Relaxed point defects in MgSiO3 (Pbcn)

Each is one defect in a periodic cell, named by the atoms that it adds and removes. Nearby atoms may have rearranged, and its site needn't be the most stable one. Unless it was free, the lattice is the bulk crystal's, which may come from another functional.

One O vacancy (Mg16O47Si16, charge +2), loosely relaxed in r2SCAN:
79
Lattice="0 -8.7259 -5.3179 0 8.7259 -5.3179 9.2639 0 -5.3179" pbc="T T T"
Mg 9.137 0.69 -14.508
O 8.104 -0.838 -13.697
O 8.275 2.271 -13.691
Si 6.487 -0.724 -13.645
O 7.913 -4.553 -12.22
O 5.997 -0.14 -12.182
O 7.87 4.253 -12.201
Mg 4.556 -2.067 -11.962
Mg 9.197 -0.88 -11.97
O 3.244 -0.257 -11.681
O 5.704 -3.536 -11.106
O 8.182 0.852 -11.09
Si 7.317 -3.556 -11.029
O 8.052 -2.149 -11.018
Si 6.568 0.856 -10.998
O 5.796 2.25 -10.99
Si 7.313 5.26 -11.03
O 8.09 6.651 -11.027
O 3.375 -2.284 -10.255
Si 2.677 -0.852 -10.234
O 1.058 -0.748 -10.183
O 3.622 3.61 -10.209
O 7.88 -4.102 -9.553
O 6.031 0.301 -9.517
O 7.825 4.693 -9.536
Mg 4.782 -6.597 -9.343
Mg 4.657 -3.529 -9.34
Mg 4.655 2.044 -9.277
Mg 9.174 6.445 -9.328
Mg 9.08 -2.294 -9.233
Mg 4.815 5.131 -9.227
O 3.269 0.1 -9.027
O 8.179 2.25 -8.457
O 5.785 -5.153 -8.393
O 5.762 -2.102 -8.391
O 8.171 -0.741 -8.374
O 5.744 3.545 -8.383
Si 7.357 3.611 -8.38
O 5.631 6.661 -8.389
Si 7.402 -5.109 -8.338
Si 6.556 -0.713 -8.335
O 3.615 -6.711 -7.736
Si 1.906 -3.613 -7.692
O 1.09 -2.247 -7.679
O 3.524 -3.583 -7.576
O 1.134 0.741 -7.568
Si 2.754 0.664 -7.552
O 3.505 5.148 -7.583
O 3.587 2.022 -7.505
Si 1.882 5.127 -7.54
O 6.077 -0.124 -6.854
Mg 4.634 -2.069 -6.772
Mg 9.261 2.419 -6.815
Mg 4.654 -5.27 -6.705
Mg 0.095 2.262 -6.649
Mg 4.639 3.511 -6.647
O 3.223 -0.469 -6.361
O 1.385 4.082 -6.371
O 1.44 -4.541 -6.333
O 5.687 -3.421 -5.738
Si 6.639 0.897 -5.687
O 8.279 0.973 -5.71
O 5.894 2.296 -5.706
Si 2.327 -4.197 -4.984
O 3 -2.618 -4.993
O 1.29 2.012 -4.987
Si 2.536 -0.997 -4.931
O 0.953 -0.886 -4.901
Si 1.985 3.446 -4.942
O 3.592 3.529 -4.893
O 6.067 0.335 -4.21
Mg 0.003 0.826 -4.018
O 1.354 -4.245 -3.698
O 3.185 -0.218 -3.67
O 1.362 4.343 -3.704
O 1.085 -2.218 -2.259
Si 2.759 0.673 -2.319
O 1.147 0.879 -2.194
Mg 0.022 -0.78 -1.33

One O vacancy (Mg16O47Si16, charge +1, atomic moments summing to 0.5 μB), loosely relaxed in r2SCAN:
79
Lattice="0 -8.7259 -5.3179 0 8.7259 -5.3179 9.2639 0 -5.3179" pbc="T T T"
Mg 9.191 0.844 -14.717
Si 6.582 -0.79 -13.651
O 8.215 -0.777 -13.686
O 8.241 2.173 -13.571
O 7.874 -4.599 -12.186
O 6.043 -0.22 -12.183
O 7.87 4.17 -12.173
Mg 4.655 -2.07 -11.96
Mg 9.168 -0.979 -11.888
O 3.241 -0.232 -11.775
Mg 9.106 2.501 -11.781
O 8.208 0.796 -11.072
O 5.713 -3.579 -11.046
Si 7.323 -3.629 -10.974
Si 6.579 0.784 -10.993
O 5.826 2.189 -11.01
Si 7.33 5.19 -10.981
O 8.118 6.574 -10.988
O 8.079 -2.23 -10.938
O 3.496 -2.172 -10.255
Si 2.711 -0.79 -10.302
O 1.092 -0.785 -10.201
O 3.543 3.543 -10.225
O 7.89 -4.238 -9.536
O 6.038 0.2 -9.532
O 7.882 4.584 -9.532
Mg 4.626 -3.538 -9.307
Mg 9.258 -2.326 -9.268
Mg 4.664 2.099 -9.335
Mg 4.633 5.218 -9.308
O 3.259 0.252 -9.13
O 5.758 -5.247 -8.388
O 5.791 -2.215 -8.36
O 8.174 -0.825 -8.388
O 8.141 2.187 -8.39
O 5.729 3.551 -8.401
Si 7.367 -5.199 -8.318
Si 6.559 -0.82 -8.343
Si 7.343 3.565 -8.347
O 5.815 6.54 -8.349
Si 2.763 0.839 -7.662
O 3.503 -6.549 -7.604
Si 1.925 -3.574 -7.612
O 3.541 -3.552 -7.561
O 1.128 -2.182 -7.594
O 3.487 2.244 -7.629
Si 1.934 5.171 -7.612
O 3.548 5.2 -7.556
O 5.994 -0.246 -6.874
Mg 0.008 -6.408 -6.673
Mg 4.643 -5.212 -6.65
Mg 4.649 -2.097 -6.662
Mg 4.643 3.553 -6.645
O 3.158 -0.185 -6.455
O 1.388 -4.586 -6.422
O 1.389 4.167 -6.414
O 8.147 0.841 -5.781
O 5.721 -3.545 -5.735
Si 6.53 0.785 -5.703
O 5.73 2.159 -5.714
Si 1.927 -5.16 -4.95
O 3.513 -2.152 -4.974
Si 2.687 -0.793 -4.969
O 1.146 2.172 -4.985
Si 1.939 3.568 -4.957
O 1.129 -6.546 -4.918
O 1.071 -0.843 -4.905
O 3.547 3.544 -4.893
O 6.056 0.22 -4.206
Mg 0.012 0.814 -3.982
Mg 4.626 2.057 -3.994
Mg 0.018 6.433 -3.994
O 1.404 -4.134 -3.766
O 3.223 0.234 -3.798
O 1.389 4.565 -3.761
O 1.138 -2.175 -2.272
Si 2.708 0.799 -2.313
O 1.093 0.827 -2.241
Mg 0.001 -0.828 -1.337

One O vacancy (Mg16O47Si16), loosely relaxed in r2SCAN:
79
Lattice="0 -8.7259 -5.3179 0 8.7259 -5.3179 9.2639 0 -5.3179" pbc="T T T"
Mg 9.257 0.816 -14.649
Si 6.556 -0.814 -13.652
O 8.172 -0.836 -13.705
O 8.068 2.145 -13.702
O 7.879 -4.587 -12.177
O 6.019 -0.249 -12.172
O 7.909 4.114 -12.18
Mg 4.646 -2.083 -11.966
Mg 9.138 2.193 -12.031
O 3.228 -0.209 -11.771
Si 7.363 -3.572 -10.981
O 5.75 -3.537 -11.045
O 8.166 -2.198 -10.975
Si 6.537 0.763 -10.978
O 8.155 0.776 -11.045
O 5.763 2.156 -11.007
Si 7.347 5.141 -10.99
O 8.119 6.534 -11.003
O 3.518 -2.151 -10.264
Si 2.71 -0.778 -10.292
O 1.094 -0.813 -10.222
O 3.538 3.548 -10.209
O 7.893 -4.167 -9.517
O 6.021 0.197 -9.505
O 7.871 4.58 -9.516
Mg 4.634 -3.515 -9.31
Mg 4.623 2.071 -9.302
Mg 4.613 5.193 -9.303
O 3.233 0.249 -9.109
O 5.718 -5.165 -8.393
O 8.188 -0.826 -8.384
O 8.153 2.189 -8.361
O 5.734 3.521 -8.393
O 5.769 6.527 -8.356
Si 7.33 -5.167 -8.342
O 5.792 -2.2 -8.337
Si 6.574 -0.812 -8.319
Si 7.348 3.563 -8.332
O 3.504 -6.531 -7.608
Si 1.925 -3.563 -7.633
O 3.541 -3.545 -7.566
O 1.141 -2.175 -7.587
O 1.068 0.798 -7.581
Si 2.685 0.811 -7.634
O 3.46 2.205 -7.604
O 3.566 5.169 -7.536
Si 1.938 5.066 -7.421
O 6.024 -0.229 -6.856
Mg 0.007 -6.434 -6.65
Mg 4.644 -2.088 -6.651
Mg 4.652 3.531 -6.653
Mg 4.627 -5.201 -6.641
Mg 0.001 -0.867 -6.635
Mg 9.263 -0.849 -6.647
O 3.229 -0.203 -6.452
O 1.402 -4.551 -6.398
O 5.732 -3.575 -5.744
Si 6.553 0.787 -5.667
O 8.169 0.815 -5.748
O 5.759 2.171 -5.685
O 1.054 2.422 -5.182
Si 1.925 3.783 -5.174
O 1.133 -6.556 -4.961
O 3.506 -2.166 -4.954
Si 2.722 -0.78 -4.976
Si 1.918 -5.165 -4.915
O 1.106 -0.791 -4.879
O 3.533 3.593 -4.939
O 6.03 0.199 -4.202
Mg 0.036 0.902 -4.034
Mg 4.594 2.114 -4.01
Mg 0.014 6.428 -3.984
Mg 0.04 -2.31 -3.934
O 3.248 0.259 -3.804
O 1.402 4.664 -3.833
O 1.402 -4.268 -3.618
O 1.102 0.84 -2.287
Si 2.718 0.814 -2.32
O 1.112 -2.275 -2.192

One O vacancy (Mg16O47Si16, charge -2), loosely relaxed in r2SCAN:
79
Lattice="0 -8.7259 -5.3179 0 8.7259 -5.3179 9.2639 0 -5.3179" pbc="T T T"
Mg 9.244 0.856 -14.633
O 8.166 -0.862 -13.683
O 8.038 2.143 -13.658
Si 6.545 -0.819 -13.621
O 7.864 -4.519 -12.15
O 6.051 -0.085 -12.228
O 7.857 4.14 -12.136
Mg 9.244 -0.846 -11.919
O 3.217 -0.35 -11.835
O 8.217 0.872 -11.065
O 5.705 -3.56 -11.013
Si 6.601 0.839 -10.991
Si 7.322 -3.535 -10.939
O 8.042 -2.115 -10.933
O 5.799 2.22 -10.926
Si 7.316 5.144 -10.943
O 8.065 6.552 -10.942
Si 2.713 -0.811 -10.308
O 3.541 -2.156 -10.188
O 1.1 -0.835 -10.214
O 3.475 3.532 -10.205
O 6.076 0.174 -9.553
O 7.828 -4.157 -9.488
O 7.854 4.583 -9.476
Mg 4.635 -3.537 -9.255
Mg 4.599 2.116 -9.297
Mg 4.503 5.179 -9.255
O 3.23 0.284 -9.185
O 8.22 -0.829 -8.377
O 5.706 -5.158 -8.331
Si 7.324 -5.158 -8.297
O 5.806 -2.19 -8.311
Si 6.609 -0.807 -8.344
O 8.153 2.203 -8.31
O 5.729 3.527 -8.344
Si 7.342 3.58 -8.278
O 5.722 6.536 -8.249
Si 2.715 0.775 -7.669
Si 1.903 -3.618 -7.626
O 1.102 0.765 -7.603
O 3.627 -6.645 -7.521
O 3.527 -3.512 -7.513
O 1.076 -2.256 -7.465
O 3.584 2.093 -7.548
O 3.465 5.035 -7.526
Si 1.755 4.731 -7.356
O 6.043 -0.18 -6.901
O 1.482 -4.941 -6.758
Mg 0.119 2.375 -6.812
Mg 0.069 -6.474 -6.659
Mg 4.489 6.502 -6.653
Mg 4.608 -5.196 -6.591
Mg 4.661 -2.072 -6.626
Mg 4.617 3.504 -6.6
O 3.226 -0.295 -6.525
O 5.702 -3.571 -5.686
Si 6.58 0.773 -5.669
O 8.194 0.793 -5.743
O 5.798 2.166 -5.63
Si 1.835 -5.043 -5.052
O 1.107 2.432 -5.081
Si 1.948 3.843 -5.129
Si 2.738 -0.769 -5
O 1.043 -6.444 -4.887
O 3.649 -2.057 -4.899
O 1.128 -0.719 -4.887
O 3.565 3.57 -4.819
O 1.352 -3.607 -4.63
O 6.044 0.116 -4.246
Mg 0.085 0.975 -4.058
Mg 0.116 -2.319 -3.975
Mg 4.627 2.105 -3.962
O 3.259 0.319 -3.859
Mg 0.022 6.404 -3.946
O 1.391 4.769 -3.842
O 1.143 0.793 -2.279
Si 2.757 0.767 -2.335
O 1.013 -2.49 -2.168
Mg 0.026 -0.972 -1.341

One O vacancy (Mg16O47Si16, charge -1, atomic moments summing to 0.4 μB), loosely relaxed in r2SCAN:
79
Lattice="0 -8.7259 -5.3179 0 8.7259 -5.3179 9.2639 0 -5.3179" pbc="T T T"
Mg 9.25 0.829 -14.634
O 8.166 -0.862 -13.693
O 8.061 2.142 -13.668
Si 6.547 -0.83 -13.64
O 7.869 -4.564 -12.171
O 6.038 -0.195 -12.191
O 7.867 4.139 -12.166
Mg 9.256 -0.843 -11.937
O 3.214 -0.283 -11.81
O 8.197 0.828 -11.065
Si 7.345 -3.563 -10.965
O 5.73 -3.54 -11.044
O 8.147 -2.186 -10.953
Si 6.58 0.793 -10.992
O 5.788 2.178 -10.982
Si 7.323 5.149 -10.969
O 8.07 6.555 -10.961
Si 2.71 -0.794 -10.301
O 3.541 -2.144 -10.22
O 1.095 -0.822 -10.212
O 3.526 3.522 -10.227
O 7.857 -4.19 -9.517
O 6.058 0.185 -9.532
O 7.859 4.579 -9.503
Mg 4.641 -3.526 -9.294
Mg 4.628 2.076 -9.308
Mg 4.55 5.18 -9.28
O 3.233 0.27 -9.152
O 5.708 -5.171 -8.373
O 8.214 -0.823 -8.39
O 5.726 3.526 -8.377
Si 7.322 -5.171 -8.32
O 5.817 -2.202 -8.328
Si 6.603 -0.812 -8.336
O 8.146 2.193 -8.338
Si 7.34 3.569 -8.314
O 5.729 6.524 -8.316
Si 2.704 0.797 -7.655
O 3.544 -6.573 -7.566
Si 1.929 -3.559 -7.631
O 1.09 0.783 -7.588
O 3.524 2.155 -7.598
O 3.547 -3.528 -7.546
O 1.146 -2.173 -7.525
Si 1.792 4.879 -7.46
O 3.47 5.085 -7.546
O 6.04 -0.211 -6.881
Mg 0.021 2.306 -6.748
Mg 4.541 6.566 -6.666
Mg 0.028 -6.433 -6.649
Mg 4.634 -5.203 -6.626
Mg 4.666 -2.078 -6.644
Mg 9.263 -0.904 -6.644
Mg 4.618 3.521 -6.636
O 1.411 -4.674 -6.531
O 3.241 -0.23 -6.483
O 5.708 -3.575 -5.715
Si 6.562 0.781 -5.669
O 8.179 0.815 -5.741
O 5.766 2.164 -5.664
Si 1.925 3.843 -5.154
O 1.088 2.436 -5.106
Si 1.902 -5.117 -4.988
Si 2.737 -0.769 -4.993
O 1.107 -6.507 -4.914
O 3.557 -2.126 -4.948
O 1.124 -0.77 -4.881
O 3.544 3.59 -4.886
O 6.038 0.154 -4.224
O 1.425 -3.956 -3.96
Mg 0.109 -2.326 -3.951
Mg 0.063 0.947 -4.045
Mg 4.587 2.116 -3.999
Mg 0.026 6.409 -3.969
O 3.256 0.288 -3.829
O 1.377 4.696 -3.792
O 1.116 0.833 -2.278
Si 2.73 0.795 -2.327
O 1.024 -2.391 -2.137

One interstitial Mg atom (Mg17O48Si16, charge +2), loosely relaxed in r2SCAN:
81
Lattice="0 -8.7259 -5.3179 0 8.7259 -5.3179 9.2639 0 -5.3179" pbc="T T T"
Mg 9.19 0.854 -14.638
O 8.217 -0.878 -13.709
O 7.864 2.174 -13.654
Si 6.619 -0.952 -13.645
O 6.096 -0.059 -12.322
O 7.836 -4.59 -12.167
O 7.939 4.211 -12.178
Mg 9.239 -6.406 -11.965
Mg 9.248 -0.828 -11.967
Mg 9.242 2.342 -11.965
Mg 4.538 -2.137 -11.929
O 3.301 -0.167 -11.663
O 5.748 2.178 -11.159
O 8.016 -2.115 -11.051
O 5.692 -3.581 -11.046
Si 7.304 -3.537 -11.017
Si 6.593 0.827 -10.994
O 8.203 0.883 -11.023
Si 7.348 5.195 -10.975
O 8.097 6.599 -10.98
O 3.441 -2.186 -10.23
O 1.078 -0.762 -10.223
Si 2.693 -0.78 -10.227
O 3.496 3.483 -10.246
O 5.998 0.251 -9.565
O 7.907 -4.076 -9.537
O 7.864 4.601 -9.517
Mg 4.614 -3.563 -9.318
Mg 9.162 -2.273 -9.297
Mg 4.603 2.044 -9.314
Mg 4.605 5.173 -9.318
O 3.223 0.204 -9.004
O 5.78 -2.176 -8.402
Si 6.528 -0.77 -8.363
O 8.142 -0.759 -8.385
O 8.185 2.217 -8.385
O 5.728 3.48 -8.402
Mg 5.71 -7.049 -8.259
O 5.745 -5.043 -8.325
Si 7.35 -5.008 -8.318
Si 7.348 3.57 -8.344
O 5.774 6.441 -8.234
O 3.72 -6.724 -7.875
Si 1.87 5.193 -7.65
O 3.533 -3.583 -7.59
Si 1.92 -3.538 -7.615
O 1.213 -2.115 -7.562
O 1.02 0.886 -7.578
Si 2.635 0.856 -7.599
O 3.46 2.222 -7.552
O 3.486 5.19 -7.591
O 5.928 -0.201 -6.91
Mg 4.553 -5.131 -6.664
Mg 4.688 -2.14 -6.704
Mg 4.661 3.57 -6.65
Mg 9.237 -0.806 -6.642
O 1.389 -4.602 -6.472
O 1.288 4.185 -6.459
O 3.137 0.031 -6.236
O 8.065 0.882 -5.751
O 5.732 -3.551 -5.725
Si 6.458 0.736 -5.664
O 5.496 2.021 -5.471
O 3.451 -2.269 -5.105
Si 1.874 -5.15 -4.968
Si 2.608 -0.936 -4.971
Si 1.875 3.714 -4.992
O 3.479 3.694 -4.982
O 1.034 -6.5 -4.908
O 1.008 -0.874 -4.906
O 1.359 2.176 -4.934
Mg 3.569 1.702 -4.849
O 6.05 0.015 -4.217
Mg 0.041 0.855 -3.969
Mg 0.059 6.448 -4.002
O 1.366 -4.105 -3.805
O 1.318 4.667 -3.783
O 3.166 -0.045 -3.707
O 1.104 -2.139 -2.304
Si 2.755 0.72 -2.292
O 1.152 0.88 -2.211

One interstitial Mg atom (Mg17O48Si16), loosely relaxed in r2SCAN:
81
Lattice="0 -8.7259 -5.3179 0 8.7259 -5.3179 9.2639 0 -5.3179" pbc="T T T"
Mg 9.21 0.872 -14.59
Si 6.664 -0.974 -13.683
O 8.257 -0.807 -13.69
O 7.855 2.209 -13.656
O 6.083 -0.102 -12.368
O 7.769 -4.558 -12.231
O 7.926 4.295 -12.242
Mg 9.256 2.338 -11.955
O 3.27 0.614 -11.291
O 5.793 2.178 -11.264
O 5.662 -3.511 -11.089
Si 7.277 -3.497 -11.067
O 8.034 -2.094 -11.055
Si 6.609 0.803 -11.076
O 8.215 0.862 -11.043
Si 7.306 5.189 -10.989
O 8.081 6.588 -10.891
O 3.548 -1.878 -10.392
O 3.489 3.467 -10.293
O 1.136 -0.693 -10.197
Si 2.754 -0.499 -10.213
O 7.882 -4.074 -9.598
O 6.005 0.253 -9.639
Mg 4.579 1.926 -9.554
O 7.781 4.43 -9.607
Mg 4.57 -3.403 -9.378
Mg 0.09 -2.193 -9.319
Mg 9.207 -2.243 -9.318
Mg 4.622 5.15 -9.339
O 3.272 0.426 -8.943
Mg 5.712 -7.025 -8.437
O 5.727 -4.985 -8.366
Si 7.332 -4.97 -8.353
O 8.111 -0.784 -8.382
Si 6.496 -0.715 -8.368
O 5.662 3.34 -8.415
Si 7.293 3.487 -8.363
O 5.678 -2.083 -8.337
O 8.163 2.15 -8.334
O 5.923 6.354 -8.285
O 3.754 -6.829 -8.112
Si 1.847 -3.574 -7.672
Si 1.861 5.161 -7.711
O 3.459 -3.575 -7.639
O 3.477 5.06 -7.617
O 1.024 -2.241 -7.541
O 1.036 0.871 -7.529
Si 2.661 0.7 -7.445
O 5.956 0.005 -6.98
O 3.414 2.026 -6.97
Mg 4.448 6.658 -6.858
Mg 0.031 -6.485 -6.673
Mg 4.557 -5.117 -6.744
Mg 4.461 -2.067 -6.66
O 1.388 -4.72 -6.571
Mg 0.102 -0.82 -6.574
Mg 9.249 -0.826 -6.641
O 3.053 -0.626 -6.636
Mg 4.651 3.554 -6.614
O 1.289 4.095 -6.566
O 5.693 -3.547 -5.781
Si 6.513 0.78 -5.666
O 8.129 0.848 -5.732
O 5.652 2.112 -5.352
Si 1.837 3.742 -5.053
Si 1.867 -5.156 -5.023
O 3.439 3.802 -4.959
O 0.982 -6.462 -4.875
O 3.543 -2.218 -4.895
Mg 3.549 1.751 -4.882
O 1.215 2.274 -4.906
O 1.119 -0.849 -4.783
Si 2.828 -0.744 -4.716
O 6.096 -0.034 -4.272
Mg 0.11 0.828 -3.976
O 1.382 -4.056 -3.907
O 1.281 4.757 -3.892
O 3.277 -0.856 -2.718
Si 2.84 0.636 -2.251
O 1.202 0.833 -2.25
O 0.963 -2.27 -2.239

One interstitial Mg atom (Mg17O48Si16, charge +1, atomic moments summing to 0.5 μB), loosely relaxed in r2SCAN:
81
Lattice="0 -8.7259 -5.3179 0 8.7259 -5.3179 9.2639 0 -5.3179" pbc="T T T"
Mg 9.207 0.868 -14.595
Si 6.651 -0.981 -13.702
O 8.245 -0.824 -13.694
O 7.853 2.197 -13.654
O 6.063 -0.128 -12.369
O 7.785 -4.562 -12.233
O 7.927 4.291 -12.245
Mg 9.257 2.344 -11.957
O 3.291 0.497 -11.329
O 5.766 2.159 -11.288
O 5.678 -3.502 -11.095
Si 7.293 -3.503 -11.066
O 8.062 -2.106 -11.055
Si 6.597 0.794 -11.085
O 8.206 0.861 -11.053
Si 7.319 5.192 -10.993
O 8.088 6.591 -10.893
O 3.523 -1.933 -10.409
O 3.493 3.442 -10.282
O 1.125 -0.697 -10.194
Si 2.741 -0.556 -10.199
O 7.886 -4.081 -9.595
O 5.999 0.257 -9.641
O 7.796 4.436 -9.611
Mg 4.593 1.921 -9.517
Mg 4.581 -3.417 -9.382
Mg 9.194 -2.255 -9.303
Mg 0.099 -2.203 -9.312
Mg 4.623 5.11 -9.336
O 3.277 0.338 -8.908
Mg 5.699 -7.029 -8.404
O 5.725 -4.999 -8.366
Si 7.332 -4.981 -8.354
O 8.115 -0.779 -8.389
Si 6.5 -0.715 -8.376
O 5.668 3.362 -8.425
Si 7.299 3.496 -8.369
O 5.682 -2.082 -8.35
O 8.156 2.152 -8.339
O 5.886 6.36 -8.312
O 3.716 -6.863 -8.176
Si 1.852 5.16 -7.678
O 3.484 -3.565 -7.632
Si 1.871 -3.55 -7.644
O 3.472 5.097 -7.608
O 1.125 -2.162 -7.547
O 1.043 0.851 -7.517
Si 2.664 0.737 -7.437
O 5.954 -0.006 -6.984
O 3.408 2.091 -7.044
Mg 4.472 6.667 -6.854
Mg 0.005 -6.453 -6.659
Mg 4.585 -5.075 -6.718
Mg 4.507 -2.062 -6.664
Mg 0.068 -0.814 -6.586
Mg 9.23 -0.821 -6.632
Mg 4.659 3.6 -6.631
O 1.388 -4.669 -6.53
O 1.273 4.117 -6.518
O 3.158 -0.451 -6.434
O 5.703 -3.536 -5.778
Si 6.502 0.784 -5.673
O 8.116 0.86 -5.727
O 5.612 2.101 -5.373
Si 1.869 -5.158 -5
Si 1.841 3.741 -5.016
O 3.444 3.813 -4.962
O 1.002 -6.48 -4.883
O 3.484 -2.316 -4.948
Mg 3.573 1.794 -4.946
O 1.281 2.235 -4.901
O 1.12 -0.831 -4.78
Si 2.782 -0.877 -4.701
O 6.065 -0.032 -4.28
Mg 0.073 0.84 -3.97
O 1.373 -4.085 -3.862
O 1.273 4.736 -3.842
O 3.229 -0.761 -2.954
O 0.997 -2.237 -2.241
Si 2.798 0.661 -2.242
O 1.179 0.847 -2.24

One interstitial O atom (Mg16O49Si16, charge -2), loosely relaxed in r2SCAN:
81
Lattice="0 -8.7259 -5.3179 0 8.7259 -5.3179 9.2639 0 -5.3179" pbc="T T T"
O 8.144 -0.866 -13.689
O 8.168 2.141 -13.701
Si 6.533 -0.814 -13.603
O 7.838 -3.986 -12.592
O 7.852 3.978 -12.258
O 6.016 -0.301 -12.097
Mg 9.125 2.321 -11.974
Mg 4.689 -2.17 -11.946
Mg 9.254 -0.873 -11.93
Mg 9.066 -6.366 -11.722
O 3.188 -0.147 -11.681
Si 7.354 5.054 -11.157
O 8.138 6.452 -11.065
O 5.761 -3.598 -11.049
O 8.177 -2.187 -10.979
Si 6.511 0.784 -10.951
O 8.12 0.831 -10.99
O 5.692 2.139 -11.044
Si 7.441 -3.659 -10.931
O 7.838 -5.262 -10.492
O 3.472 -2.223 -10.323
Si 2.673 -0.844 -10.263
O 3.549 3.568 -10.257
O 1.057 -0.893 -10.192
O 7.874 4.399 -9.74
O 5.982 0.315 -9.437
Mg 4.624 5.195 -9.355
Mg 4.686 -3.56 -9.329
Mg -0.001 0.789 -9.279
Mg 4.618 2.103 -9.319
Mg 9.17 6.323 -9.259
Mg 9.137 -2.195 -9.245
Mg 9.189 0.941 -9.219
O 7.688 -3.534 -9.084
O 3.195 0.112 -9.025
Si 7.44 -5.141 -8.678
O 5.764 -5.24 -8.528
O 5.557 -2.055 -8.394
O 5.7 3.569 -8.432
Si 7.328 3.686 -8.375
O 5.697 6.566 -8.391
Si 6.481 -0.773 -8.285
O 8.097 -0.72 -8.338
O 8.079 2.282 -8.16
O 3.439 2.187 -7.667
O 3.461 -6.526 -7.619
Si 1.904 -3.592 -7.6
O 3.522 -3.596 -7.571
O 1.176 -2.176 -7.589
Si 2.666 0.79 -7.605
Si 1.908 5.17 -7.641
O 3.527 5.171 -7.588
O 1.055 0.799 -7.518
O 5.992 -0.333 -6.756
Mg 4.693 -5.204 -6.734
Mg 4.576 -2.079 -6.66
Mg 4.636 3.513 -6.657
Mg 9.23 -0.849 -6.618
O 1.36 -4.599 -6.408
O 3.212 -0.154 -6.369
O 1.371 4.216 -6.414
O 5.723 -3.553 -5.824
O 5.581 2.025 -5.76
O 8.12 0.706 -5.675
Si 6.505 0.743 -5.617
Si 1.931 -5.197 -4.958
O 3.452 -2.17 -4.961
O 1.057 2.22 -4.955
Si 1.875 3.588 -4.969
O 1.23 -6.628 -4.922
O 1.057 -0.771 -4.857
Si 2.665 -0.777 -4.924
O 3.489 3.53 -4.918
O 6.002 0.252 -4.105
Mg 4.595 2.064 -3.999
O 1.387 -4.215 -3.753
O 1.352 4.58 -3.756
O 3.2 0.198 -3.708
O 1.149 -2.15 -2.327
Si 2.649 0.827 -2.256
O 1.036 0.854 -2.192

One interstitial O atom (Mg16O49Si16), loosely relaxed in r2SCAN:
81
Lattice="0 -8.7259 -5.3179 0 8.7259 -5.3179 9.2639 0 -5.3179" pbc="T T T"
Si 6.548 -0.78 -13.667
O 8.162 -0.806 -13.732
O 8.163 2.21 -13.696
O 7.87 -4.601 -12.208
O 6.005 -0.171 -12.213
O 7.882 4.175 -12.205
Mg 4.627 -2.081 -11.985
O 3.17 -0.197 -11.781
O 5.727 -3.552 -11.075
O 8.12 -2.179 -11.07
O 8.181 0.804 -11.09
Si 7.345 -3.568 -11.033
Si 6.57 0.809 -11.012
O 5.839 2.226 -10.994
Si 7.35 5.16 -10.994
O 8.121 6.547 -10.987
O 3.491 -2.174 -10.305
Si 2.685 -0.797 -10.31
O 3.545 3.542 -10.275
O 1.074 -0.826 -10.234
O 7.904 -4.116 -9.556
O 6.015 0.213 -9.557
O 7.874 4.551 -9.541
Mg 4.615 -3.531 -9.334
Mg 9.26 -2.327 -9.346
Mg 0.013 0.843 -9.344
Mg 9.223 0.782 -9.336
Mg 4.633 2.08 -9.334
Mg 4.623 5.214 -9.308
O 3.233 0.214 -9.123
O 5.764 -5.151 -8.432
Si 7.378 -5.13 -8.365
O 5.715 -2.182 -8.374
O 8.136 -0.883 -8.439
Si 6.529 -0.816 -8.372
O 8.098 2.147 -8.371
Si 7.33 3.546 -8.353
O 5.714 3.555 -8.418
O 5.761 6.56 -8.355
O 2.528 -6.245 -7.885
O 1.186 -2.121 -7.657
Si 2.71 0.796 -7.653
O 3.548 -3.567 -7.557
Si 1.926 -3.536 -7.606
O 1.097 0.836 -7.591
O 3.507 2.176 -7.637
Si 1.918 5.104 -7.6
O 3.537 5.167 -7.563
O 3.928 -6.739 -7.482
O 6.017 -0.23 -6.895
Mg 4.615 -2.048 -6.662
Mg 9.241 -0.904 -6.676
Mg 0.006 -0.832 -6.682
Mg 9.25 2.201 -6.701
Mg 0.024 2.3 -6.655
Mg 4.623 3.526 -6.67
Mg 4.756 -5.102 -6.619
O 3.237 -0.215 -6.457
O 1.408 4.119 -6.385
O 1.343 -4.389 -6.331
O 5.796 2.18 -5.75
O 5.734 -3.517 -5.739
Si 6.559 0.781 -5.714
O 8.166 0.787 -5.75
O 1.165 -6.567 -5.064
Si 1.923 -5.159 -4.988
Si 2.697 -0.783 -4.984
O 3.503 -2.157 -4.945
O 1.085 -0.845 -4.931
O 1.104 2.162 -4.931
Si 1.927 3.53 -4.904
O 3.554 3.51 -4.89
O 6.01 0.227 -4.233
Mg 4.731 2.056 -4.058
Mg 0.014 6.44 -3.994
O 3.201 0.266 -3.809
O 1.382 4.593 -3.756
O 1.397 -4.276 -3.71
O 1.104 -2.254 -2.311
O 0.975 0.612 -2.271
Si 2.589 0.782 -2.348
